Relaxed structures from a DFT study of the ligand transfer O* + SOCl2 → O-SOCl* + Cl*, which hands Cl to a top Zr atom (originally bonded to 6 O) on bare monoclinic ZrO2(-111)

They can include metastable forms and reference structures, such as a clean host or a free molecule. Learned potentials proposed many of the starting structures, and made any amorphous part.

A slab (Cl2O73SZr36), relaxed in r2SCAN+rVV10 with the first 36 atoms held:
112
Lattice="11.9703 0 0 -4.9808 11.1149 0 0 0 27.5" pbc="T T F"
O 8.003 3.232 6
O 2.352 6.937 6
O -3.298 10.642 6
O 10.682 0.442 6.446
O 5.031 4.147 6.446
O -0.619 7.852 6.446
O 4.436 0.532 6.537
O -1.214 4.237 6.537
O 5.106 7.942 6.537
O 8.232 0.659 6.926
Zr 9.528 2.347 6.899
O 2.582 4.364 6.926
Zr 3.877 6.052 6.899
O -3.069 8.069 6.926
Zr -1.773 9.757 6.899
O 1.8 2.027 7.142
O 8.12 5.732 7.142
O 2.47 9.437 7.142
Zr 3.832 2.599 7.155
Zr -1.819 6.304 7.155
Zr 4.501 10.009 7.155
Zr 6.307 0.128 7.431
Zr 0.589 0.353 7.428
Zr 0.657 3.833 7.431
Zr 6.909 4.058 7.428
Zr 6.976 7.538 7.431
Zr 1.258 7.763 7.428
O 5.876 2.143 7.948
O 0.226 5.848 7.948
O 6.546 9.553 7.948
O -0.562 2.257 8.149
O 5.758 5.962 8.149
O 0.108 9.667 8.149
O 8.593 3.098 8.498
O 2.943 6.803 8.498
O -2.708 10.508 8.498
O 3.771 2.957 9.141
O -1.883 6.637 9.134
O 4.443 10.358 9.141
O 6.695 0.21 9.514
O 1.039 3.907 9.52
O 7.357 7.627 9.506
O 0.248 0.31 9.737
O 6.56 4.004 9.735
O 0.913 7.712 9.736
Zr 5.536 2.071 10.05
Zr -0.096 5.771 10.06
Zr 6.205 9.476 10.051
O 4.26 0.469 10.212
O 4.915 7.886 10.22
Zr -0.286 2.29 10.324
O -1.386 4.171 10.276
Zr 6.048 5.999 10.283
Zr 0.398 9.696 10.291
Zr 8.611 3.598 10.509
Zr 2.957 7.294 10.535
Zr -2.678 11 10.486
O 9.722 1.719 10.573
O 4.1 5.427 10.597
O -1.567 9.14 10.568
Zr -2.853 7.541 10.745
Zr 8.448 0.12 10.762
Zr 2.802 3.858 10.768
O 1.804 1.885 11.078
O 8.103 5.588 11.062
O 2.455 9.287 11.081
O 7.295 1.977 11.304
O 1.653 5.677 11.298
O -4.003 9.398 11.29
O -1.081 6.711 11.631
O 4.562 2.946 11.668
O 5.257 10.385 11.671
O 6.083 6.537 12.288
O 0.406 10.16 12.323
O -0.276 2.618 12.381
O -2.401 11.054 12.631
O 8.918 3.625 12.661
O 3.211 7.318 12.695
O -3.186 7.473 12.837
O 8.108 0.031 12.858
O 2.446 3.73 12.875
Zr 1.532 1.748 13.25
Zr 7.679 2.033 13.387
Zr 7.726 5.559 13.364
Zr 2.105 9.209 13.382
Zr -3.617 9.471 13.38
Zr 2.024 5.728 13.49
O 6.561 3.855 13.63
O 0.012 5.143 13.609
Zr -1.148 6.992 13.618
Zr 4.529 3.296 13.651
O 0.876 7.523 13.719
Zr 5.192 10.71 13.656
O 0.268 0.18 13.771
O 6.434 8.952 13.849
O 5.776 1.514 13.903
Zr -1.31 3.597 13.885
Zr 5.127 7.252 13.892
Zr -0.498 10.926 13.936
O 4.048 5.327 14.133
O 9.566 1.64 14.265
O 3.318 1.713 14.341
O -2.374 5.483 14.307
O -1.746 9.082 14.255
O 3.993 9.158 14.341
O 6.662 6.386 14.79
O 1.025 10.052 14.812
O 0.505 2.709 14.874
O -1.086 3.798 16.12
Cl 1.77 5.194 16.084
S 0.285 3.286 16.441
Cl 0.054 3.917 18.629

A slab (Cl2O73SZr36), relaxed in r2SCAN+rVV10 with the first 36 atoms held:
112
Lattice="11.9703 0 0 -4.9808 11.1149 0 0 0 27.5" pbc="T T F"
O 8.003 3.232 6
O 2.352 6.937 6
O -3.298 10.642 6
O 10.682 0.442 6.446
O 5.031 4.147 6.446
O -0.619 7.852 6.446
O 4.436 0.532 6.537
O -1.214 4.237 6.537
O 5.106 7.942 6.537
O 8.232 0.659 6.926
Zr 9.528 2.347 6.899
O 2.582 4.364 6.926
Zr 3.877 6.052 6.899
O -3.069 8.069 6.926
Zr -1.773 9.757 6.899
O 1.8 2.027 7.142
O 8.12 5.732 7.142
O 2.47 9.437 7.142
Zr 3.832 2.599 7.155
Zr -1.819 6.304 7.155
Zr 4.501 10.009 7.155
Zr 6.307 0.128 7.431
Zr 0.589 0.353 7.428
Zr 0.657 3.833 7.431
Zr 6.909 4.058 7.428
Zr 6.976 7.538 7.431
Zr 1.258 7.763 7.428
O 5.876 2.143 7.948
O 0.226 5.848 7.948
O 6.546 9.553 7.948
O -0.562 2.257 8.149
O 5.758 5.962 8.149
O 0.108 9.667 8.149
O 8.593 3.098 8.498
O 2.943 6.803 8.498
O -2.708 10.508 8.498
O 3.772 2.947 9.138
O -1.885 6.635 9.135
O 4.44 10.354 9.142
O 6.695 0.206 9.516
O 1.038 3.91 9.517
O 7.356 7.627 9.507
O 0.244 0.307 9.735
O 6.562 4.004 9.735
O 0.915 7.712 9.735
Zr 5.54 2.068 10.05
Zr -0.099 5.773 10.059
Zr 6.203 9.476 10.051
O 4.262 0.468 10.225
O 4.915 7.885 10.226
Zr -0.289 2.288 10.318
O -1.386 4.172 10.275
Zr 6.047 5.997 10.283
Zr 0.397 9.694 10.293
Zr 8.613 3.596 10.513
Zr 2.957 7.294 10.537
Zr -2.68 11.001 10.488
O 9.721 1.715 10.566
O 4.096 5.427 10.59
O -1.572 9.142 10.559
Zr -2.854 7.544 10.746
Zr 8.448 0.116 10.767
Zr 2.803 3.856 10.756
O 1.791 1.885 11.07
O 8.102 5.587 11.066
O 2.453 9.286 11.088
O 7.298 1.974 11.306
O 1.649 5.677 11.305
O -4.004 9.398 11.292
O -1.074 6.733 11.627
O 4.57 2.951 11.659
O 5.255 10.383 11.674
O 6.071 6.521 12.292
O 0.394 10.126 12.333
O -0.298 2.612 12.38
O -2.401 11.054 12.635
O 8.927 3.617 12.664
O 3.199 7.309 12.698
O 2.455 3.724 12.842
O -3.189 7.471 12.838
O 8.108 0.029 12.866
Zr 1.515 1.758 13.251
Zr 7.682 2.034 13.389
Zr 7.724 5.553 13.362
Zr 2.098 9.197 13.395
Zr -3.621 9.473 13.383
Zr 2.009 5.705 13.48
Zr 4.526 3.295 13.642
O 6.562 3.85 13.64
O -0.015 5.157 13.572
Zr -1.154 6.988 13.617
Zr 5.189 10.704 13.661
O 0.259 0.177 13.765
O 0.882 7.502 13.79
O 6.427 8.946 13.849
O 5.764 1.51 13.882
Zr -1.284 3.58 13.908
Zr 5.119 7.242 13.897
Zr -0.505 10.926 13.936
O 4.03 5.323 14.155
O 9.562 1.644 14.285
O -2.38 5.477 14.311
O -1.756 9.084 14.263
O 3.987 9.149 14.345
O 3.304 1.732 14.353
O 0.525 2.769 14.83
O 6.66 6.382 14.79
O 1.018 10.057 14.818
O 1.782 4.75 15.534
S 1.15 3.625 16.269
Cl -1.018 4.103 16.586
Cl 1.556 4.6 18.303

A slab (Cl2O73SZr36), relaxed in r2SCAN+rVV10 with the first 36 atoms held:
112
Lattice="11.9703 0 0 -4.9808 11.1149 0 0 0 27.5" pbc="T T F"
O 8.003 3.232 6
O 2.352 6.937 6
O -3.298 10.642 6
O 10.682 0.442 6.446
O 5.031 4.147 6.446
O -0.619 7.852 6.446
O 4.436 0.532 6.537
O -1.214 4.237 6.537
O 5.106 7.942 6.537
O 8.232 0.659 6.926
Zr 9.528 2.347 6.899
O 2.582 4.364 6.926
Zr 3.877 6.052 6.899
O -3.069 8.069 6.926
Zr -1.773 9.757 6.899
O 1.8 2.027 7.142
O 8.12 5.732 7.142
O 2.47 9.437 7.142
Zr 3.832 2.599 7.155
Zr -1.819 6.304 7.155
Zr 4.501 10.009 7.155
Zr 6.307 0.128 7.431
Zr 0.589 0.353 7.428
Zr 0.657 3.833 7.431
Zr 6.909 4.058 7.428
Zr 6.976 7.538 7.431
Zr 1.258 7.763 7.428
O 5.876 2.143 7.948
O 0.226 5.848 7.948
O 6.546 9.553 7.948
O -0.562 2.257 8.149
O 5.758 5.962 8.149
O 0.108 9.667 8.149
O 8.593 3.098 8.498
O 2.943 6.803 8.498
O -2.708 10.508 8.498
O 3.778 2.97 9.136
O -1.873 6.664 9.137
O 4.449 10.378 9.138
O 6.695 0.218 9.511
O 1.044 3.921 9.511
O 7.366 7.625 9.509
O 0.242 0.305 9.739
O 6.562 4.009 9.739
O 0.911 7.716 9.736
Zr -0.108 5.772 10.048
Zr 6.211 9.48 10.048
Zr 5.537 2.073 10.061
O 4.247 0.47 10.18
O -1.404 4.179 10.196
O 4.916 7.885 10.172
Zr -0.274 2.296 10.289
Zr 6.04 5.998 10.286
Zr 0.393 9.707 10.285
Zr 8.617 3.599 10.517
Zr 2.969 7.324 10.51
Zr -2.682 11.023 10.518
O 9.748 1.723 10.616
O 4.101 5.433 10.632
O -1.559 9.133 10.61
Zr -2.848 7.545 10.75
Zr 8.447 0.132 10.76
Zr 2.809 3.827 10.765
O 1.778 1.895 11.073
O 8.102 5.593 11.07
O 2.447 9.311 11.065
O 7.306 1.978 11.296
O 1.651 5.689 11.291
O -4.005 9.39 11.296
O 4.527 2.903 11.667
O -1.087 6.644 11.666
O 5.229 10.334 11.675
O -0.232 2.841 12.305
O 6.107 6.6 12.294
O 0.424 10.244 12.302
O 3.266 7.375 12.641
O 8.924 3.652 12.676
O -2.389 11.052 12.65
O 8.111 0.067 12.864
O 2.474 3.772 12.878
O -3.185 7.466 12.853
Zr 7.778 5.534 13.318
Zr 1.444 1.845 13.371
Zr 7.685 2.079 13.394
O 6.501 3.903 13.401
Zr 2.029 5.796 13.362
Zr 2.107 9.274 13.371
Zr -3.611 9.476 13.375
O 0.228 0.166 13.629
Zr -1.139 7.024 13.646
O 0.892 7.6 13.63
Zr 4.504 3.322 13.682
Zr 5.193 10.714 13.652
O 5.771 1.565 13.904
Zr -1.165 3.567 13.909
O 0.117 5.263 13.915
Zr 5.12 7.265 13.88
Zr -0.512 10.984 13.903
O 6.461 8.931 13.963
O 9.621 1.628 14.227
O 3.885 5.441 14.25
O -2.34 5.485 14.346
O -1.742 9.079 14.269
O 3.309 1.738 14.35
O 3.987 9.16 14.352
O 0.348 2.662 14.805
O 6.606 6.232 14.819
O 1.01 10.088 14.802
O 5.167 3.705 15.978
Cl 8.015 3.137 16.119
S 6.278 4.376 16.628
Cl 6.135 3.748 18.622

A slab (Cl2O73SZr36), relaxed in r2SCAN+rVV10 with the first 36 atoms held:
112
Lattice="11.9703 0 0 -4.9808 11.1149 0 0 0 27.5" pbc="T T F"
O 8.003 3.232 6
O 2.352 6.937 6
O -3.298 10.642 6
O 10.682 0.442 6.446
O 5.031 4.147 6.446
O -0.619 7.852 6.446
O 4.436 0.532 6.537
O -1.214 4.237 6.537
O 5.106 7.942 6.537
O 8.232 0.659 6.926
Zr 9.528 2.347 6.899
O 2.582 4.364 6.926
Zr 3.877 6.052 6.899
O -3.069 8.069 6.926
Zr -1.773 9.757 6.899
O 1.8 2.027 7.142
O 8.12 5.732 7.142
O 2.47 9.437 7.142
Zr 3.832 2.599 7.155
Zr -1.819 6.304 7.155
Zr 4.501 10.009 7.155
Zr 6.307 0.128 7.431
Zr 0.589 0.353 7.428
Zr 0.657 3.833 7.431
Zr 6.909 4.058 7.428
Zr 6.976 7.538 7.431
Zr 1.258 7.763 7.428
O 5.876 2.143 7.948
O 0.226 5.848 7.948
O 6.546 9.553 7.948
O -0.562 2.257 8.149
O 5.758 5.962 8.149
O 0.108 9.667 8.149
O 8.593 3.098 8.498
O 2.943 6.803 8.498
O -2.708 10.508 8.498
O 3.78 2.979 9.12
O -1.872 6.654 9.14
O 4.448 10.395 9.146
O 6.707 0.209 9.513
O 1.036 3.921 9.515
O 7.364 7.635 9.508
O 0.242 0.316 9.741
O 6.552 4.01 9.732
O 0.924 7.723 9.738
Zr -0.108 5.778 10.05
Zr 5.557 2.062 10.052
Zr 6.196 9.496 10.059
O 4.257 0.459 10.153
O -1.395 4.178 10.245
O 4.911 7.889 10.161
Zr -0.294 2.313 10.332
Zr 6.056 6.007 10.297
Zr 0.405 9.707 10.286
Zr 8.587 3.607 10.512
Zr 2.975 7.332 10.519
Zr -2.667 10.989 10.467
O 9.752 1.741 10.628
O 4.109 5.434 10.65
O -1.553 9.126 10.59
Zr 2.813 3.858 10.718
Zr 8.456 0.144 10.8
Zr -2.861 7.531 10.754
O 1.791 1.881 11.043
O 8.104 5.605 11.046
O 2.467 9.316 11.088
O 7.314 1.985 11.282
O 1.649 5.694 11.293
O -3.991 9.397 11.284
O 4.459 2.843 11.617
O -1.066 6.66 11.673
O 5.233 10.35 11.694
O 6.12 6.676 12.276
O 0.44 10.229 12.303
O -0.18 2.816 12.424
O -2.332 11.064 12.599
O 8.94 3.693 12.658
O 3.254 7.362 12.654
O 2.468 3.748 12.839
O -3.187 7.478 12.847
O 8.113 0.095 12.918
O 6.423 3.967 13.094
Zr 1.608 1.741 13.162
Zr 7.705 5.562 13.388
Zr 2.028 5.762 13.372
Zr 2.139 9.266 13.375
Zr -3.604 9.476 13.357
O 0.3 0.217 13.539
Zr 7.685 2.123 13.457
Zr 4.532 3.353 13.575
Zr -1.12 7.052 13.642
O 0.908 7.571 13.67
Zr 5.228 10.763 13.707
O 5.762 1.602 13.856
Zr -1.365 3.642 13.883
Zr 5.129 7.318 13.879
O 6.488 8.984 13.946
Zr -0.469 10.988 13.905
O 0.143 5.167 13.973
O 9.763 1.678 14.052
O 3.901 5.374 14.229
O -1.721 9.093 14.239
O 3.324 1.734 14.312
O -2.318 5.532 14.282
O 4.003 9.17 14.347
O 6.588 6.339 14.792
O 1.034 10.098 14.803
O 0.686 2.427 15.103
Cl 7.797 3.371 15.634
O -1.199 3.291 16.208
Cl 11.039 0.249 16.428
S -0.053 2.386 16.401

A slab (Cl2O73SZr36), relaxed in r2SCAN+rVV10 with the first 36 atoms held:
112
Lattice="11.9703 0 0 -4.9808 11.1149 0 0 0 27.5" pbc="T T F"
O 8.003 3.232 6
O 2.352 6.937 6
O -3.298 10.642 6
O 10.682 0.442 6.446
O 5.031 4.147 6.446
O -0.619 7.852 6.446
O 4.436 0.532 6.537
O -1.214 4.237 6.537
O 5.106 7.942 6.537
O 8.232 0.659 6.926
Zr 9.528 2.347 6.899
O 2.582 4.364 6.926
Zr 3.877 6.052 6.899
O -3.069 8.069 6.926
Zr -1.773 9.757 6.899
O 1.8 2.027 7.142
O 8.12 5.732 7.142
O 2.47 9.437 7.142
Zr 3.832 2.599 7.155
Zr -1.819 6.304 7.155
Zr 4.501 10.009 7.155
Zr 6.307 0.128 7.431
Zr 0.589 0.353 7.428
Zr 0.657 3.833 7.431
Zr 6.909 4.058 7.428
Zr 6.976 7.538 7.431
Zr 1.258 7.763 7.428
O 5.876 2.143 7.948
O 0.226 5.848 7.948
O 6.546 9.553 7.948
O -0.562 2.257 8.149
O 5.758 5.962 8.149
O 0.108 9.667 8.149
O 8.593 3.098 8.498
O 2.943 6.803 8.498
O -2.708 10.508 8.498
O 3.777 2.962 9.128
O -1.873 6.654 9.137
O 4.44 10.385 9.144
O 6.707 0.213 9.519
O 1.04 3.914 9.514
O 7.361 7.634 9.508
O 0.245 0.318 9.738
O 6.552 4.004 9.736
O 0.919 7.72 9.737
Zr -0.107 5.776 10.048
Zr 5.559 2.06 10.055
Zr 6.191 9.496 10.059
O 4.257 0.462 10.17
O -1.395 4.177 10.237
O 4.913 7.883 10.178
Zr -0.297 2.309 10.324
Zr 6.053 6.006 10.29
Zr 0.404 9.708 10.291
Zr 8.592 3.605 10.508
Zr 2.97 7.323 10.522
Zr -2.67 10.989 10.474
O 9.746 1.738 10.608
O 4.102 5.426 10.627
O -1.554 9.129 10.592
Zr 2.813 3.852 10.727
Zr -2.861 7.535 10.75
Zr 8.459 0.137 10.809
O 8.101 5.603 11.043
O 1.787 1.875 11.066
O 2.454 9.307 11.091
O 7.312 1.986 11.311
O 1.644 5.683 11.292
O -3.992 9.404 11.284
O 4.5 2.874 11.638
O -1.068 6.66 11.665
O 5.225 10.349 11.678
O 6.098 6.6 12.285
O 0.421 10.23 12.315
O -0.186 2.814 12.411
O 8.941 3.699 12.64
O 3.25 7.334 12.648
O -2.351 11.071 12.616
O 2.456 3.741 12.839
O -3.191 7.482 12.836
O 8.082 0.06 12.921
Zr 1.57 1.741 13.183
O 6.471 3.922 13.282
Zr 7.723 5.568 13.382
Zr 2.02 5.743 13.376
Zr 2.128 9.247 13.377
Zr -3.609 9.478 13.366
Zr 7.699 2.104 13.466
O 0.291 0.203 13.596
Zr 4.524 3.339 13.603
Zr -1.119 7.059 13.632
O 0.904 7.551 13.667
Zr 5.208 10.721 13.717
O 9.772 1.634 13.922
Zr -1.377 3.619 13.87
Zr 5.123 7.285 13.887
O 6.472 8.941 13.876
Zr -0.475 10.977 13.929
O 5.776 1.591 13.955
O 0.142 5.138 13.976
O 3.898 5.352 14.244
O -1.721 9.085 14.235
O 3.3 1.761 14.306
O -2.303 5.546 14.265
O 3.983 9.119 14.341
O 6.61 6.332 14.798
O 1.019 10.066 14.811
O 0.252 2.477 15.15
Cl 8.348 3.333 15.674
Cl 10.635 0.011 16.355
O 1.534 0.861 16.435
S 0.36 1.696 16.459

A slab (Cl2O73SZr36), relaxed in r2SCAN+rVV10 with the first 36 atoms held:
112
Lattice="11.9703 0 0 -4.9808 11.1149 0 0 0 27.5" pbc="T T F"
O 8.003 3.232 6
O 2.352 6.937 6
O -3.298 10.642 6
O 10.682 0.442 6.446
O 5.031 4.147 6.446
O -0.619 7.852 6.446
O 4.436 0.532 6.537
O -1.214 4.237 6.537
O 5.106 7.942 6.537
O 8.232 0.659 6.926
Zr 9.528 2.347 6.899
O 2.582 4.364 6.926
Zr 3.877 6.052 6.899
O -3.069 8.069 6.926
Zr -1.773 9.757 6.899
O 1.8 2.027 7.142
O 8.12 5.732 7.142
O 2.47 9.437 7.142
Zr 3.832 2.599 7.155
Zr -1.819 6.304 7.155
Zr 4.501 10.009 7.155
Zr 6.307 0.128 7.431
Zr 0.589 0.353 7.428
Zr 0.657 3.833 7.431
Zr 6.909 4.058 7.428
Zr 6.976 7.538 7.431
Zr 1.258 7.763 7.428
O 5.876 2.143 7.948
O 0.226 5.848 7.948
O 6.546 9.553 7.948
O -0.562 2.257 8.149
O 5.758 5.962 8.149
O 0.108 9.667 8.149
O 8.593 3.098 8.498
O 2.943 6.803 8.498
O -2.708 10.508 8.498
O 3.775 2.973 9.124
O -1.878 6.644 9.136
O 4.443 10.378 9.145
O 6.702 0.203 9.514
O 1.036 3.916 9.517
O 7.361 7.632 9.506
O 0.245 0.315 9.736
O 6.555 4.007 9.735
O 0.925 7.722 9.736
Zr 6.2 9.486 10.046
Zr 5.553 2.065 10.052
Zr -0.101 5.775 10.054
O 4.262 0.46 10.176
O 4.91 7.889 10.189
Zr -0.297 2.305 10.332
O -1.389 4.175 10.274
Zr 6.057 6.002 10.294
Zr 0.4 9.702 10.289
Zr 8.59 3.595 10.515
Zr 2.965 7.314 10.532
Zr -2.671 10.994 10.467
O 9.738 1.728 10.594
O 4.112 5.431 10.637
O -1.564 9.138 10.571
Zr 2.805 3.864 10.733
Zr 8.442 0.143 10.789
Zr -2.859 7.539 10.751
O 1.789 1.883 11.056
O 8.115 5.592 11.057
O 2.463 9.305 11.101
O 7.307 1.976 11.293
O 1.652 5.69 11.304
O -3.998 9.407 11.291
O 4.475 2.859 11.622
O -1.06 6.723 11.632
O 5.254 10.377 11.674
O 6.13 6.652 12.27
O 0.419 10.18 12.325
O -0.231 2.693 12.426
O -2.357 11.07 12.604
O 8.966 3.631 12.661
O 3.217 7.339 12.681
O 2.458 3.737 12.85
O -3.176 7.481 12.843
O 8.113 0.081 12.903
Zr 1.586 1.738 13.181
O 6.468 3.926 13.161
Zr 7.718 5.552 13.387
Zr 2.127 9.235 13.388
Zr -3.591 9.479 13.374
Zr 7.693 2.088 13.484
Zr 2.027 5.731 13.452
Zr 4.543 3.342 13.576
Zr -1.122 7.014 13.609
Zr 5.234 10.727 13.65
O 0.326 0.211 13.748
O 0.03 5.147 13.674
O 0.913 7.53 13.783
O 5.769 1.586 13.897
Zr -1.369 3.603 13.898
Zr 5.134 7.285 13.866
O 6.483 8.974 13.921
Zr -0.478 10.965 13.928
O 4.032 5.357 14.126
O 9.784 1.598 14.154
O 3.306 1.738 14.345
O -2.336 5.527 14.278
O -1.725 9.113 14.255
O 4.008 9.164 14.335
O 6.618 6.348 14.79
O 1.038 10.095 14.816
O 0.613 2.73 15.011
O 1.886 4.746 15.627
Cl 7.994 3.355 15.665
S 1.162 3.576 16.151
Cl -0.824 4.324 16.724
